Relaxed structures: Cmcm InPO4(011) on I4/mmm Sr4P2O(001)

2 cells of InPO4(011) on 5 of Sr4P2O(001), with [100] along [2-10]; the film is strained by +2.7% and +0.6% in the plane and −0.8% along its normal. The learned potential PET-MAD placed the film on the substrate, for up to three pairs of terminations. DFT then relaxed up to 6 Å on each side of the interface, with the rest of the substrate held and the rest of the film rigid, and the same atoms of each slab alone.

The interface (28 In, 127 O, 58 P and 60 Sr atoms), relaxed in r2SCAN+rVV10:
273
Lattice="4.796 9.592 0 -9.592 4.796 0 0 0 56" pbc="T T F"
Sr 0.003 0.01 7.585
Sr -4.793 4.806 7.585
Sr 0.003 4.806 7.585
Sr -4.793 9.601 7.585
Sr 0.003 9.601 7.585
P -2.405 2.393 8.152
P -7.2 7.189 8.152
P -2.404 7.189 8.152
P 2.391 7.189 8.152
P -2.405 11.985 8.152
O -4.797 4.795 10.178
O -0.001 4.795 10.178
O -4.797 9.591 10.178
O -0.001 9.591 10.178
O 4.795 9.591 10.178
Sr -0.003 2.398 10.298
Sr -7.195 4.796 10.295
Sr -2.399 4.796 10.295
Sr 2.397 4.796 10.295
Sr -4.799 7.194 10.298
Sr -0.003 7.194 10.298
Sr -2.399 9.592 10.295
Sr 2.397 9.592 10.295
Sr -4.799 11.99 10.298
Sr -0.003 11.99 10.298
P -2.398 2.398 12.506
P -7.194 7.194 12.506
P -2.398 7.194 12.506
P 2.398 7.194 12.506
P -2.398 11.99 12.506
Sr 0 0 13.142
Sr -4.796 4.796 13.142
Sr 0 4.796 13.142
Sr -4.796 9.592 13.142
Sr 0 9.592 13.142
Sr -2.398 2.398 15.534
Sr -7.194 7.194 15.534
Sr -2.398 7.194 15.534
Sr 2.398 7.194 15.534
Sr -2.398 11.99 15.534
P 0 0 16.17
P -4.796 4.796 16.17
P 0 4.796 16.17
P -4.796 9.592 16.17
P 0 9.592 16.17
Sr -4.796 2.398 18.325
O -2.398 2.398 18.325
Sr 0 2.398 18.325
Sr -7.194 4.796 18.325
Sr -2.398 4.796 18.325
Sr 2.398 4.796 18.325
O -7.194 7.194 18.325
Sr -4.796 7.194 18.325
O -2.398 7.194 18.325
Sr 0 7.194 18.325
O 2.398 7.194 18.325
Sr -2.398 9.592 18.325
Sr 2.398 9.592 18.325
Sr -4.796 11.99 18.325
O -2.398 11.99 18.325
P 0 0 20.479
P -4.796 4.796 20.479
P 0 4.796 20.479
P -4.796 9.592 20.479
P 0 9.592 20.479
Sr -2.398 2.398 21.116
Sr -7.194 7.194 21.116
Sr -2.398 7.194 21.116
Sr 2.398 7.194 21.116
Sr -2.398 11.99 21.116
Sr 0 0 23.507
Sr -4.796 4.796 23.507
Sr 0 4.796 23.507
Sr -4.796 9.592 23.507
Sr 0 9.592 23.507
P -2.398 2.398 24.144
P -7.194 7.194 24.144
P -2.398 7.194 24.144
P 2.398 7.194 24.144
P -2.398 11.99 24.144
O -4.819 9.612 25.939
O 4.775 9.598 26.029
Sr 0.015 7.197 26.071
Sr 2.401 9.531 26.09
Sr -4.728 2.412 26.191
O -0.026 9.65 26.171
Sr -7.261 4.829 26.314
O 0.004 4.761 26.326
Sr -2.416 4.874 26.259
Sr -2.45 9.609 26.253
Sr -0.065 2.383 26.386
Sr -4.765 7.258 26.422
Sr -4.885 11.965 26.402
O -4.848 4.785 26.467
Sr -7.145 9.595 26.524
P -2.249 7.282 28.056
P 2.212 7.272 28.219
P -2.384 2.242 28.483
Sr 0.305 9.402 28.844
P -2.869 12.549 28.757
P -6.777 7.241 28.943
Sr -0.209 5.234 28.996
Sr -4.939 4.641 29.104
Sr 4.085 9.357 29.35
Sr -3.454 8.446 30.388
O -0.026 11.175 30.742
O 0.184 3.871 30.798
O -3.231 4.17 30.814
O -1.812 6.206 31.011
O -4.335 6.296 31.016
O -0.659 8.753 30.989
O 2.216 9.512 31.04
In -2.76 2.179 31.222
O -2.366 10.456 31.184
In -3.428 12.286 31.184
P -3.107 5.509 31.522
In -6.572 7.151 31.459
P -0.894 10.201 31.536
O -5.547 12.732 31.57
P 2.741 8.543 32.139
P 0.255 3.683 32.278
In -0.435 7.101 32.297
O 1.676 7.416 32.449
O -0.942 2.751 32.699
O -8.033 7.865 32.784
O 0.16 5.097 32.991
O -3.049 5.422 33.026
O -4.968 8.018 33.042
O -0.633 10.213 33.021
O -6.255 5.526 33.071
O -2.461 12.797 33.062
O -3.715 2.701 33.23
O -8.754 5.203 33.183
O -6.287 10.115 33.25
O -3.817 10.3 33.261
O -2.06 7.929 33.373
O 2.896 9.327 33.414
P -7.426 4.664 33.669
P -5.005 9.447 33.733
In -0.815 1.286 34.296
In 1.671 6.018 34.283
In -4.493 6.15 34.278
In -2.053 10.97 34.319
P -3.686 2.741 34.743
O -0.154 7.113 34.699
P -1.57 7.714 34.807
O -7.262 4.553 35.172
O -4.907 9.236 35.242
O -2.421 2.127 35.344
O -3.803 4.216 35.321
O -0.131 11.549 35.358
O -2.58 6.779 35.511
O -1.514 9.08 35.531
O 0.614 2.165 35.727
O 1.775 4.438 35.749
O 3.015 6.948 35.721
O 4.179 9.235 35.788
O -0.702 4.328 35.878
O -5.612 6.682 35.897
O 1.634 9.011 35.908
O -3.222 11.518 35.903
P 0.559 3.615 36.321
P 2.957 8.411 36.321
In -8.403 5.1 36.858
In -2.408 5.101 36.857
In -6.005 9.896 36.858
In -0.01 9.897 36.857
P -5.373 6.585 37.395
P -2.976 11.38 37.395
O 0.782 3.499 37.816
O -4.066 5.961 37.835
O 3.18 8.295 37.816
O -1.668 10.757 37.835
O -6.553 5.718 37.965
O -5.456 8.041 37.983
O -4.155 10.514 37.965
O -3.058 12.837 37.983
O -2.237 3.473 38.309
O -0.931 5.945 38.287
O 0.161 8.269 38.309
O 1.467 10.741 38.287
O -4.727 3.221 38.443
O -2.329 8.017 38.443
O 0.021 0.89 38.458
O 2.419 5.686 38.458
P -3.414 2.604 38.878
P -1.016 7.4 38.878
In -6.381 4.09 39.415
In -0.386 4.089 39.416
In -3.983 8.886 39.415
In 2.012 8.885 39.416
P 0.246 0.777 39.952
P 2.644 5.573 39.952
O -3.191 2.488 40.373
O -8.038 4.95 40.392
O -0.793 7.284 40.373
O -5.64 9.745 40.392
O 0.163 2.233 40.54
O 1.464 4.707 40.523
O 2.561 7.029 40.54
O 3.862 9.503 40.523
O -4.904 4.934 40.845
O -2.506 9.73 40.845
O -3.812 7.258 40.867
O -1.414 12.054 40.867
O -1.554 4.675 41.015
O -6.302 7.006 41.001
O 0.844 9.471 41.015
O -3.904 11.802 41.001
P -4.989 6.389 41.436
P -2.591 11.185 41.436
In -4.358 3.078 41.973
In -7.955 7.875 41.973
In -1.96 7.874 41.973
In -5.557 12.671 41.973
P -1.329 4.562 42.51
P 1.069 9.358 42.51
O -0.031 3.915 42.946
O -4.766 6.273 42.931
O 2.367 8.711 42.946
O -2.368 11.069 42.931
O -2.52 3.721 43.119
O -1.376 6.018 43.12
O -0.122 8.517 43.119
O 1.022 10.814 43.12
O -7.814 6.224 43.379
O -6.543 8.752 43.372
O -5.416 11.02 43.379
O -4.146 13.548 43.372
O -5.548 3.672 43.533
O -3.151 8.468 43.533
O -0.718 1.256 43.632
O 1.68 6.051 43.632
P -8.996 5.397 43.998
P -6.598 10.193 43.998
In -6.007 6.902 44.459
In -3.609 11.698 44.459
In -2.344 2.072 44.664
In 0.054 6.868 44.664
P -5.339 3.57 45.024
P -2.941 8.366 45.024
O -4.066 2.928 45.529
O -8.731 5.259 45.474
O -1.668 7.724 45.529
O -6.333 10.055 45.474
O -5.413 5.027 45.594
O -4.154 7.556 45.595
O -3.015 9.823 45.594
O -1.756 12.352 45.595
O -7.057 7.422 46.093
O -4.659 12.218 46.093
O -1.021 2.95 46.241
O 0.142 5.278 46.238
O 1.377 7.746 46.241
O 2.54 10.074 46.238
O -2.346 5.065 46.604
O 0.052 9.861 46.604
P -0.972 4.381 46.973
In -4.103 5.952 46.977
P 1.426 9.177 46.973
In -1.705 10.748 46.977
In -0.21 0.995 47.171
In 2.188 5.791 47.171
P -6.981 7.38 47.627
P -4.583 12.176 47.627
O -5.622 6.702 48.092
O -3.224 11.498 48.092
O -8.149 6.554 48.165
O -7.029 8.808 48.17
O -5.751 11.35 48.165
O -4.631 13.604 48.17
O -0.685 4.241 48.407
O 1.713 9.037 48.407

The strained slab of Cmcm InPO4(011) alone (28 In, 112 O and 28 P atoms), relaxed in r2SCAN+rVV10:
168
Lattice="4.796 9.592 0 -9.592 4.796 0 0 0 32" pbc="T T F"
O -0.149 3.953 7.056
O -0.161 11.389 7.092
O -3.387 4.181 7.168
O -2.26 6.424 7.18
O -0.943 8.979 7.171
O -4.782 6.287 7.292
O -2.603 10.904 7.314
P -3.426 5.601 7.734
O 2.218 9.877 7.723
P -1.159 10.404 7.695
In -3.158 2.322 7.999
O 3.828 7.95 8.013
In -0.628 7.181 8.181
In -6.294 7.038 8.41
In -3.997 11.873 8.422
P 0.158 3.78 8.484
P 2.622 8.733 8.658
O 1.581 3.172 8.818
O 1.467 7.665 8.888
O -0.904 2.836 9.202
O 0.187 5.218 9.223
O -0.958 10.376 9.227
O -3.319 5.553 9.266
O -8.671 5.297 9.829
O -6.182 5.416 9.78
O -4.977 8.003 9.775
O -6.288 10.15 9.845
O -3.833 10.277 9.816
O -2.589 12.768 9.754
O -3.902 2.826 9.874
O -1.644 7.743 9.898
O 2.983 9.28 10.021
P -7.418 4.633 10.346
P -5.04 9.452 10.363
In 1.55 6.106 10.709
In -0.78 1.351 10.803
In -4.338 6.098 10.912
In -1.94 10.91 10.9
P -3.706 2.775 11.368
P -1.359 7.615 11.372
O -0.033 6.974 11.729
O -2.418 2.143 11.841
O -7.22 4.523 11.837
O -4.846 9.319 11.852
O -3.783 4.238 11.954
O -2.528 6.774 12.005
O -1.411 9.051 12.001
O -0.126 11.566 11.976
O 0.644 2.19 12.288
O 1.759 4.482 12.278
O 3.004 6.985 12.267
O 4.196 9.274 12.363
O -0.728 4.29 12.456
O -5.56 6.708 12.457
O 1.663 9.088 12.489
O -3.162 11.502 12.457
P 0.571 3.643 12.89
P 2.969 8.439 12.89
In -8.39 5.128 13.427
In -2.396 5.129 13.427
In -5.992 9.925 13.427
In 0.003 9.925 13.427
P -5.361 6.613 13.964
P -2.963 11.409 13.964
O 0.794 3.527 14.386
O -4.053 5.989 14.404
O 3.192 8.323 14.386
O -1.655 10.785 14.404
O -6.541 5.746 14.535
O -4.143 10.542 14.535
O -5.444 8.069 14.552
O -3.046 12.865 14.552
O -2.224 3.501 14.879
O -0.919 5.973 14.857
O 0.173 8.297 14.879
O 1.479 10.769 14.857
O 0.034 0.919 15.027
O -4.715 3.249 15.013
O 2.432 5.715 15.027
O -2.317 8.045 15.013
P -3.402 2.632 15.448
P -1.004 7.428 15.448
In -6.368 4.118 15.985
In -0.373 4.117 15.985
In -3.97 8.914 15.985
In 2.025 8.913 15.985
P 0.258 0.806 16.522
P 2.656 5.602 16.522
O -3.179 2.516 16.943
O -0.781 7.312 16.943
O -8.026 4.978 16.962
O -5.628 9.774 16.962
O 0.175 2.262 17.11
O 1.476 4.735 17.092
O 2.573 7.058 17.11
O 3.874 9.531 17.092
O -4.891 4.962 17.415
O -3.799 7.286 17.436
O -2.493 9.758 17.415
O -1.401 12.082 17.436
O -1.541 4.704 17.585
O -6.289 7.034 17.57
O 0.857 9.499 17.585
O -3.891 11.83 17.57
P -4.976 6.417 18.006
P -2.578 11.213 18.006
In -4.346 3.106 18.543
In -7.943 7.903 18.542
In -1.948 7.902 18.543
In -5.545 12.699 18.542
P -1.317 4.59 19.079
P 1.081 9.386 19.079
O -0.019 3.943 19.515
O -4.753 6.301 19.501
O 2.38 8.739 19.515
O -2.355 11.097 19.501
O -2.508 3.75 19.688
O -1.363 6.046 19.689
O -0.11 8.546 19.688
O 1.035 10.842 19.689
O -7.801 6.253 19.949
O -6.531 8.781 19.942
O -5.403 11.049 19.949
O -4.133 13.577 19.942
O -5.536 3.7 20.103
O -3.138 8.496 20.103
O -0.705 1.284 20.201
O 1.693 6.08 20.201
P -8.983 5.425 20.568
P -6.585 10.221 20.568
In -5.994 6.93 21.028
In -3.596 11.726 21.028
In -2.332 2.101 21.234
In 0.067 6.897 21.234
P -5.327 3.598 21.593
P -2.929 8.394 21.593
O -8.719 5.287 22.043
O -6.321 10.083 22.043
O -4.053 2.956 22.099
O -1.655 7.753 22.099
O -5.4 5.055 22.163
O -4.142 7.584 22.165
O -3.002 9.851 22.163
O -1.744 12.38 22.165
O -7.044 7.45 22.663
O -4.646 12.246 22.663
O -1.009 2.979 22.81
O 0.155 5.306 22.807
O 1.389 7.775 22.81
O 2.553 10.102 22.807
O -2.333 5.093 23.173
O 0.064 9.889 23.173
P -0.96 4.41 23.543
In -4.09 5.98 23.547
P 1.438 9.206 23.543
In -1.692 10.776 23.547
In -0.198 1.023 23.74
In 2.2 5.819 23.74
P -6.968 7.408 24.197
P -4.57 12.204 24.197
O -8.137 6.582 24.735
O -5.61 6.73 24.662
O -7.016 8.837 24.739
O -5.739 11.378 24.735
O -3.212 11.526 24.662
O -4.618 13.632 24.739
O -0.672 4.27 24.976
O 1.726 9.066 24.976
